Relaxed structures: Zn(0001) on BeAl2O4(100) (olivine structure)

The metal film is strained to fit the substrate, and the learned potential PET-MAD placed it. DFT then relaxed the substrate's upper half and the film's two nearest planes, with the rest of the film rigid.

The interface (40 Al, 20 Be, 80 O and 80 Zn atoms), relaxed in r2SCAN+rVV10:
220
Lattice="-5.464 4.4155 0 -10.9279 -13.2464 0 0 0 28.6194" pbc="T T F"
O -13.579 -9.916 5.5
O -11.011 -9.916 5.5
Al -15.027 -9.101 5.519
Al -9.563 -9.101 5.519
O -13.579 -5.5 5.5
O -11.011 -5.501 5.5
O -8.115 -5.5 5.5
O -5.548 -5.501 5.5
Al -9.563 -4.686 5.519
Al -4.099 -4.686 5.519
O -8.115 -1.085 5.5
O -5.548 -1.085 5.5
O -2.651 -1.085 5.5
Al -4.099 -0.27 5.519
O -5.548 3.33 5.5
Be -12.295 -9.162 6.069
Be -12.295 -4.747 6.069
Be -6.831 -4.747 6.069
Be -6.831 -0.331 6.069
Be -1.367 -0.331 6.069
O -12.295 -12.077 6.333
O -12.295 -7.661 6.333
O -6.831 -7.661 6.333
O -6.831 -3.246 6.333
O -6.831 1.17 6.333
O -15.027 -7.681 6.449
O -9.563 -7.681 6.449
O -9.563 -3.266 6.449
O -4.099 -3.266 6.449
O -4.099 1.15 6.449
Al -13.592 -11.068 7.04
Al -10.998 -11.068 7.04
Al -13.592 -6.652 7.04
Al -10.998 -6.652 7.04
Al -8.128 -6.652 7.04
Al -5.534 -6.652 7.04
Al -8.128 -2.237 7.04
Al -5.534 -2.237 7.04
Al -2.664 -2.237 7.04
Al -5.534 2.179 7.04
O -12.295 -9.924 7.7
O -12.295 -5.509 7.7
O -6.831 -5.509 7.7
O -6.831 -1.093 7.7
O -1.367 -1.093 7.7
O -9.563 -10.069 7.851
O -9.563 -5.653 7.851
O -9.563 -1.238 7.851
O -4.099 -1.238 7.851
O -4.099 3.178 7.851
Be -15.027 -8.529 8.078
Be -9.563 -8.529 8.078
Be -9.563 -4.114 8.078
Be -4.099 -4.114 8.078
Be -4.099 0.302 8.078
O -10.833 -12.158 8.639
O -13.757 -7.742 8.639
O -10.833 -7.742 8.639
O -8.293 -7.742 8.639
O -10.833 -3.327 8.639
O -8.293 -3.327 8.639
O -5.369 -3.327 8.639
O -2.829 -3.327 8.639
O -5.369 1.089 8.639
O -2.829 1.089 8.639
Al -12.294 -8.807 9.202
Al -12.294 -4.392 9.202
Al -6.83 -4.392 9.202
Al -6.83 0.024 9.202
Al -1.366 0.024 9.202
Al -9.559 -10.996 9.624
Al -9.566 -6.592 9.643
Al -9.561 -2.18 9.637
Al -4.101 -2.174 9.633
Al -4.097 2.238 9.631
O -13.576 -9.954 10.224
O -11.016 -9.953 10.23
O -13.581 -5.535 10.24
O -11.014 -5.538 10.236
O -8.112 -5.54 10.232
O -5.548 -5.54 10.225
O -8.107 -1.125 10.239
O -5.547 -1.12 10.241
O -2.647 -1.123 10.23
O -5.552 3.289 10.229
Be -12.294 -10.735 10.868
O -12.296 -7.878 10.927
O -6.829 -7.883 10.922
Be -12.296 -6.315 10.87
Be -6.831 -6.327 10.867
O -6.829 -3.462 10.928
Be -6.827 -1.907 10.874
O -6.829 0.947 10.927
O -1.371 0.953 10.922
Be -6.834 2.505 10.87
O -15.025 -7.68 11.119
O -9.558 -3.268 11.147
O -4.098 -3.263 11.137
O -9.579 -7.677 11.154
O -4.089 1.161 11.153
Al -16.374 -8.823 11.753
Al -13.677 -8.823 11.756
Al -10.912 -8.818 11.777
Al -8.219 -8.805 11.803
Al -10.909 -4.405 11.797
Al -8.219 -4.415 11.778
Al -5.441 -4.409 11.759
Al -8.213 0.005 11.784
Al -5.447 0.017 11.794
Al -2.751 0.012 11.768
O -12.305 -9.933 12.408
O -12.294 -5.516 12.416
O -6.822 -5.497 12.404
O -6.824 -1.101 12.442
O -1.369 -1.084 12.414
Be -9.563 -11.299 12.586
O -15.024 -9.764 12.582
O -9.579 -9.77 12.604
O -9.561 -5.36 12.617
Be -9.57 -2.491 12.646
Be -4.083 -2.48 12.633
O -9.564 -0.948 12.586
O -4.09 -0.935 12.591
Be -4.109 1.944 12.65
Be -9.554 -6.908 12.688
O -10.864 -12.054 13.231
O -13.727 -7.631 13.248
O -8.241 -7.623 13.247
O -10.885 -7.671 13.319
O -10.876 -3.214 13.271
O -8.25 -3.232 13.286
O -5.381 -3.237 13.284
O -2.792 -3.229 13.259
O -5.415 1.221 13.267
O -2.789 1.197 13.317
Al -6.836 -6.706 13.741
Al -12.268 -11.119 13.78
Al -12.307 -6.706 13.761
Al -6.806 -2.318 13.783
Al -6.852 2.126 13.763
Zn -15.045 -8.652 14.466
Zn -4.235 -4.379 14.554
Zn -3.928 0.094 14.571
Zn -9.868 -8.94 14.716
Zn -9.409 -4.311 14.662
Zn -13.17 -5.359 15.892
Zn -8.413 -7.147 16.042
Zn -6.506 -5.348 15.992
Zn -11.859 -10.553 16.146
Zn -10.686 -6.117 16.071
Zn -2.654 -1.792 16.052
Zn -5.226 -1.179 16.13
Zn -0.66 -0.091 16.112
Zn -12.792 -8.037 16.242
Zn -11.353 -3.585 16.226
Zn -7.152 -2.856 16.243
Zn -9.521 -1.855 16.183
Zn -7.68 -0.088 16.169
Zn -5.595 1.512 16.197
Zn -14.518 -10.055 16.284
Zn -9.522 -10.16 17.577
Zn -4.128 -2.223 18.225
Zn -11.216 -11.911 18.312
Zn -7.578 -8.375 18.332
Zn -9.982 -7.454 18.26
Zn -12.476 -6.521 18.335
Zn -8.049 -5.692 18.313
Zn -6.058 -3.978 18.276
Zn -2.209 -0.414 18.312
Zn -11.803 -9.228 18.394
Zn -14.307 -8.313 18.399
Zn -5.573 -6.562 18.354
Zn -10.501 -4.821 18.423
Zn -8.584 -3.087 18.354
Zn -6.589 -1.321 18.384
Zn -9.081 -0.402 18.425
Zn -4.648 0.423 18.397
Zn -7.155 1.352 18.369
Zn -2.733 2.151 18.359
Zn -5.208 3.072 18.365
Zn -9.802 -11.586 20.622
Zn -12.261 -10.703 20.622
Zn -14.719 -9.819 20.622
Zn -10.348 -8.936 20.622
Zn -12.807 -8.053 20.622
Zn -8.436 -7.17 20.622
Zn -10.895 -6.287 20.622
Zn -13.353 -5.404 20.622
Zn -6.523 -5.404 20.622
Zn -8.982 -4.521 20.622
Zn -11.441 -3.638 20.622
Zn -4.611 -3.638 20.622
Zn -7.07 -2.755 20.622
Zn -9.529 -1.872 20.622
Zn -2.699 -1.872 20.622
Zn -5.157 -0.988 20.622
Zn -7.616 -0.105 20.622
Zn -0.786 -0.105 20.622
Zn -3.245 0.778 20.622
Zn -5.704 1.661 20.622
Zn -11.259 -11.88 22.992
Zn -9.346 -10.114 22.992
Zn -11.805 -9.231 22.992
Zn -14.264 -8.348 22.992
Zn -7.434 -8.348 22.992
Zn -9.893 -7.464 22.992
Zn -12.352 -6.581 22.992
Zn -5.522 -6.581 22.992
Zn -7.98 -5.698 22.992
Zn -10.439 -4.815 22.992
Zn -6.068 -3.932 22.992
Zn -8.527 -3.049 22.992
Zn -4.156 -2.166 22.992
Zn -6.614 -1.283 22.992
Zn -9.073 -0.4 22.992
Zn -2.243 -0.4 22.992
Zn -4.702 0.483 22.992
Zn -7.161 1.366 22.992
Zn -2.79 2.25 22.992
Zn -5.248 3.133 22.992

The substrate's slab alone (40 Al, 20 Be and 80 O atoms), relaxed in r2SCAN+rVV10:
140
Lattice="-5.464 4.4155 0 -10.9279 -13.2464 0 0 0 28.6194" pbc="T T F"
O -13.579 -9.916 5.5
O -11.011 -9.916 5.5
Al -15.027 -9.101 5.519
Al -9.563 -9.101 5.519
O -13.579 -5.5 5.5
O -11.011 -5.501 5.5
O -8.115 -5.5 5.5
O -5.548 -5.501 5.5
Al -9.563 -4.686 5.519
Al -4.099 -4.686 5.519
O -8.115 -1.085 5.5
O -5.548 -1.085 5.5
O -2.651 -1.085 5.5
Al -4.099 -0.27 5.519
O -5.548 3.33 5.5
Be -12.295 -9.162 6.069
Be -12.295 -4.747 6.069
Be -6.831 -4.747 6.069
Be -6.831 -0.331 6.069
Be -1.367 -0.331 6.069
O -12.295 -12.077 6.333
O -12.295 -7.661 6.333
O -6.831 -7.661 6.333
O -6.831 -3.246 6.333
O -6.831 1.17 6.333
O -15.027 -7.681 6.449
O -9.563 -7.681 6.449
O -9.563 -3.266 6.449
O -4.099 -3.266 6.449
O -4.099 1.15 6.449
Al -13.592 -11.068 7.04
Al -10.998 -11.068 7.04
Al -13.592 -6.652 7.04
Al -10.998 -6.652 7.04
Al -8.128 -6.652 7.04
Al -5.534 -6.652 7.04
Al -8.128 -2.237 7.04
Al -5.534 -2.237 7.04
Al -2.664 -2.237 7.04
Al -5.534 2.179 7.04
O -12.295 -9.924 7.7
O -12.295 -5.509 7.7
O -6.831 -5.509 7.7
O -6.831 -1.093 7.7
O -1.367 -1.093 7.7
O -9.563 -10.069 7.851
O -9.563 -5.653 7.851
O -9.563 -1.238 7.851
O -4.099 -1.238 7.851
O -4.099 3.178 7.851
Be -15.027 -8.529 8.078
Be -9.563 -8.529 8.078
Be -9.563 -4.114 8.078
Be -4.099 -4.114 8.078
Be -4.099 0.302 8.078
O -10.833 -12.158 8.639
O -13.757 -7.742 8.639
O -10.833 -7.742 8.639
O -8.293 -7.742 8.639
O -10.833 -3.327 8.639
O -8.293 -3.327 8.639
O -5.369 -3.327 8.639
O -2.829 -3.327 8.639
O -5.369 1.089 8.639
O -2.829 1.089 8.639
Al -12.294 -8.807 9.202
Al -12.294 -4.392 9.202
Al -6.83 -4.392 9.202
Al -6.83 0.024 9.202
Al -1.366 0.024 9.202
Al -9.563 -11.02 9.655
Al -9.563 -6.605 9.655
Al -9.563 -2.189 9.655
Al -4.099 -2.189 9.655
Al -4.099 2.226 9.655
O -13.565 -9.952 10.2
O -11.025 -9.952 10.2
O -13.565 -5.536 10.2
O -11.025 -5.537 10.2
O -8.101 -5.536 10.2
O -5.561 -5.536 10.2
O -8.101 -1.121 10.2
O -5.561 -1.121 10.2
O -2.637 -1.121 10.2
O -5.561 3.295 10.2
Be -12.295 -10.739 10.757
Be -12.295 -6.324 10.757
Be -6.831 -6.324 10.757
Be -6.831 -1.908 10.757
Be -6.831 2.507 10.757
O -12.295 -7.862 10.988
O -6.831 -7.862 10.988
O -6.831 -3.447 10.988
O -6.831 0.969 10.988
O -1.367 0.969 10.988
O -15.027 -7.722 11.142
O -9.563 -7.722 11.142
O -9.563 -3.306 11.142
O -4.099 -3.306 11.142
O -4.099 1.109 11.142
Al -16.325 -8.864 11.8
Al -13.728 -8.864 11.8
Al -10.861 -8.864 11.8
Al -8.264 -8.864 11.8
Al -10.861 -4.448 11.8
Al -8.264 -4.448 11.8
Al -5.397 -4.448 11.8
Al -8.264 -0.033 11.8
Al -5.397 -0.033 11.8
Al -2.8 -0.033 11.8
O -12.295 -9.891 12.392
O -12.295 -5.476 12.392
O -6.831 -5.476 12.392
O -6.831 -1.06 12.392
O -1.367 -1.06 12.392
O -15.027 -9.873 12.506
O -9.563 -9.873 12.506
O -9.563 -5.458 12.506
O -9.563 -1.042 12.506
O -4.099 -1.042 12.506
Be -9.563 -11.373 12.776
Be -9.563 -6.958 12.776
Be -9.563 -2.542 12.776
Be -4.099 -2.542 12.776
Be -4.099 1.873 12.776
O -10.847 -12.127 13.341
Al -12.295 -11.313 13.319
O -13.743 -7.712 13.341
O -10.847 -7.712 13.341
O -8.279 -7.712 13.341
Al -12.295 -6.897 13.319
Al -6.831 -6.897 13.319
O -10.847 -3.296 13.341
O -8.279 -3.296 13.341
O -5.383 -3.296 13.341
O -2.815 -3.296 13.341
Al -6.831 -2.482 13.319
O -5.383 1.119 13.341
O -2.815 1.119 13.341
Al -6.831 1.934 13.319

The strained film alone (80 Zn atoms), relaxed in r2SCAN+rVV10:
80
Lattice="-5.464 4.4155 0 -10.9279 -13.2464 0 0 0 28.6194" pbc="T T F"
Zn -10.256 -11.538 15.681
Zn -12.715 -10.655 15.681
Zn -15.174 -9.771 15.681
Zn -8.344 -9.771 15.681
Zn -10.802 -8.888 15.681
Zn -13.261 -8.005 15.681
Zn -8.89 -7.122 15.681
Zn -11.349 -6.239 15.681
Zn -6.978 -5.356 15.681
Zn -9.436 -4.473 15.681
Zn -11.895 -3.59 15.681
Zn -5.065 -3.59 15.681
Zn -7.524 -2.707 15.681
Zn -9.983 -1.824 15.681
Zn -3.153 -1.824 15.681
Zn -5.612 -0.94 15.681
Zn -8.07 -0.057 15.681
Zn -1.24 -0.057 15.681
Zn -3.699 0.826 15.681
Zn -6.158 1.709 15.681
Zn -11.717 -11.834 18.038
Zn -9.804 -10.068 18.038
Zn -12.263 -9.184 18.038
Zn -14.722 -8.301 18.038
Zn -7.892 -8.301 18.038
Zn -10.351 -7.418 18.038
Zn -12.81 -6.535 18.038
Zn -5.98 -6.535 18.038
Zn -8.438 -5.652 18.038
Zn -10.897 -4.769 18.038
Zn -4.067 -4.769 18.038
Zn -6.526 -3.886 18.038
Zn -8.985 -3.003 18.038
Zn -4.614 -2.12 18.038
Zn -7.072 -1.237 18.038
Zn -2.701 -0.353 18.038
Zn -5.16 0.53 18.038
Zn -7.619 1.413 18.038
Zn -3.248 2.296 18.038
Zn -5.706 3.179 18.038
Zn -10.248 -11.533 20.326
Zn -12.707 -10.65 20.326
Zn -15.166 -9.767 20.326
Zn -8.336 -9.767 20.326
Zn -10.794 -8.884 20.326
Zn -13.253 -8.001 20.326
Zn -8.882 -7.118 20.326
Zn -11.341 -6.234 20.326
Zn -6.97 -5.351 20.326
Zn -9.428 -4.468 20.326
Zn -11.887 -3.585 20.326
Zn -5.057 -3.585 20.326
Zn -7.516 -2.702 20.326
Zn -9.975 -1.819 20.326
Zn -3.145 -1.819 20.326
Zn -5.604 -0.936 20.326
Zn -8.062 -0.053 20.326
Zn -1.232 -0.053 20.326
Zn -3.691 0.83 20.326
Zn -6.15 1.713 20.326
Zn -11.705 -11.827 22.696
Zn -9.793 -10.061 22.696
Zn -12.251 -9.178 22.696
Zn -14.71 -8.295 22.696
Zn -7.88 -8.295 22.696
Zn -10.339 -7.412 22.696
Zn -12.798 -6.529 22.696
Zn -5.968 -6.529 22.696
Zn -8.427 -5.646 22.696
Zn -10.885 -4.763 22.696
Zn -4.055 -4.763 22.696
Zn -6.514 -3.88 22.696
Zn -8.973 -2.996 22.696
Zn -4.602 -2.113 22.696
Zn -7.061 -1.23 22.696
Zn -2.689 -0.347 22.696
Zn -5.148 0.536 22.696
Zn -7.607 1.419 22.696
Zn -3.236 2.302 22.696
Zn -5.695 3.185 22.696
